Relaxed surfaces of Cd2ZnTe2Se (Cmc21)

Miller indices refer to the conventional cell with roughly a = 13.5 Å, b = 7.7 Å, c = 7.3 Å. A slab's termination, or an adsorbate's site, needn't be the most stable one. Unless it was free, the lattice is the bulk crystal's, which may come from another functional.

A (100) slab (8 Cd, 4 Se, 8 Te and 4 Zn atoms), relaxed in r2SCAN+rVV10 with the first 8 atoms held:
24
Lattice="7.1559 0 0 0 7.5897 0 0 0 25.5964" pbc="T T F"
Te 2.813 2.429 11.76
Cd 7.151 2.447 11.756
Cd 3.573 5.142 11.756
Te 6.391 5.161 11.76
Zn 3.739 1.093 13.836
Se 6.208 1.096 13.836
Zn 0.161 6.497 13.836
Se 2.63 6.494 13.836
Se 2.676 2.657 7.099
Se 6.254 4.933 7.099
Zn 0.432 3.084 7.753
Zn 4.01 4.506 7.753
Cd 3.559 1.4 9.229
Cd 7.137 6.189 9.229
Te 6.396 1.334 9.269
Te 2.818 6.255 9.269
Te 2.786 2.429 15.889
Te 6.364 5.161 15.889
Cd 7.091 2.405 16.003
Cd 3.513 5.185 16.003
Cd 3.946 0.833 17.862
Cd 0.368 6.757 17.862
Te 6.473 1.589 18.617
Te 2.895 6.001 18.617

A (100) slab (8 Cd, 4 Se, 8 Te and 4 Zn atoms), relaxed in r2SCAN+rVV10:
24
Lattice="7.1559 0 0 0 7.5897 0 0 0 25.1863" pbc="T T F"
Te 6.416 1.494 6.954
Te 2.838 6.096 6.954
Cd 3.835 0.947 7.764
Cd 0.257 6.643 7.764
Zn 0.083 2.657 9.142
Zn 3.661 4.933 9.142
Se 2.585 2.697 9.288
Se 6.163 4.893 9.288
Te 6.317 1.352 11.283
Te 2.739 6.238 11.283
Cd 3.486 1.38 11.427
Cd 7.064 6.209 11.427
Cd 7.064 2.414 13.759
Cd 3.486 5.175 13.759
Te 2.739 2.443 13.903
Te 6.317 5.147 13.903
Se 6.163 1.098 15.898
Se 2.585 6.492 15.898
Zn 3.661 1.138 16.045
Zn 0.083 6.452 16.045
Cd 0.257 2.848 17.423
Cd 3.835 4.742 17.423
Te 2.838 2.301 18.232
Te 6.416 5.289 18.232

A (110) slab (8 Cd, 4 Se, 8 Te and 4 Zn atoms), relaxed in r2SCAN+rVV10 with the first 8 atoms held:
24
Lattice="7.1559 0 0 0 7.6534 0 0 0 25.5177" pbc="T T F"
Te 2.813 1.41 11.423
Cd 7.151 1.416 11.441
Cd 3.573 6.364 11.718
Te 6.391 6.371 11.737
Cd 3.573 2.752 13.781
Te 6.391 2.765 13.796
Zn 0.161 5.23 13.926
Se 2.63 5.228 13.924
Te 6.49 6.541 6.972
Se 2.653 1.522 7.24
Cd 3.894 6.977 7.757
Zn 0.405 1.04 7.874
Zn 3.715 2.503 9.181
Se 6.218 2.557 9.212
Cd 7.122 5.099 9.294
Te 2.809 4.989 9.383
Se 6.207 6.302 15.842
Te 2.785 1.106 15.91
Zn 3.699 6.248 15.909
Cd 7.096 1.176 16.061
Cd 0.295 4.701 17.532
Cd 3.926 2.893 17.702
Te 2.879 5.373 18.233
Te 6.477 2.326 18.54

A (310) slab (12 Cd, 6 Se, 12 Te and 6 Zn atoms), relaxed in r2SCAN+rVV10:
36
Lattice="7.1559 0 0 0 13.1826 0 0 0 23.6513" pbc="T T F"
Te 2.942 4.462 6.893
Te 2.919 13.125 7.122
Se 2.633 9.038 7.295
Cd 0.433 4.521 7.884
Zn 0.441 9.058 8.11
Cd 0.382 13.082 8.072
Cd 3.396 6.78 8.408
Zn 3.563 10.962 8.453
Cd 3.405 2.28 8.618
Te 6.281 6.865 8.592
Se 6.145 10.922 8.603
Te 6.29 2.269 8.867
Te 2.711 11.064 10.968
Cd 7.03 11.042 11.143
Se 2.563 2.408 11.184
Te 2.732 6.481 11.163
Zn 0.086 2.406 11.342
Cd 7.063 6.496 11.309
Cd 3.485 0.206 12.342
Zn 3.664 4.296 12.309
Te 6.31 0.22 12.488
Se 6.141 4.294 12.467
Cd 3.452 8.842 12.508
Te 6.289 8.821 12.684
Te 2.712 4.432 14.784
Cd 6.983 4.422 15.034
Se 2.567 8.963 15.048
Te 2.703 13.019 15.059
Zn 7.141 8.922 15.199
Cd 6.974 13.105 15.243
Zn 4.019 10.826 15.541
Cd 3.96 6.802 15.579
Cd 4.011 2.18 15.768
Se 6.211 10.846 16.357
Te 6.497 6.759 16.53
Te 6.52 2.239 16.759

A (010) slab (12 Cd, 6 Se, 12 Te and 6 Zn atoms), relaxed in r2SCAN+rVV10:
36
Lattice="7.1559 0 0 0 13.2926 0 0 0 23.5787" pbc="T T F"
Se 6.244 0 7.051
Te 6.495 4.577 7.154
Te 6.495 8.715 7.154
Zn 4.093 0 7.916
Cd 3.952 4.54 8.091
Cd 3.952 8.753 8.091
Cd 6.971 2.122 8.423
Cd 6.971 11.171 8.423
Te 2.705 2.087 8.564
Zn 0 6.646 8.639
Te 2.705 11.206 8.564
Se 2.572 6.646 8.835
Se 6.123 6.646 10.91
Zn 3.642 6.646 11.068
Te 6.302 2.083 11.19
Te 6.302 11.21 11.19
Cd 3.474 2.075 11.305
Cd 3.474 11.217 11.305
Cd 7.052 4.571 12.274
Cd 7.052 8.721 12.274
Te 2.724 4.563 12.389
Te 2.724 8.729 12.389
Zn 0.064 0 12.511
Se 2.545 0 12.669
Se 6.15 0 14.744
Zn 3.577 0 14.94
Te 6.283 4.559 15.014
Te 6.283 8.733 15.014
Cd 3.393 4.525 15.156
Cd 3.393 8.768 15.156
Cd 0.374 2.107 15.487
Cd 0.374 11.186 15.487
Zn 0.515 6.646 15.662
Te 2.917 2.069 16.425
Te 2.917 11.224 16.425
Se 2.666 6.646 16.528
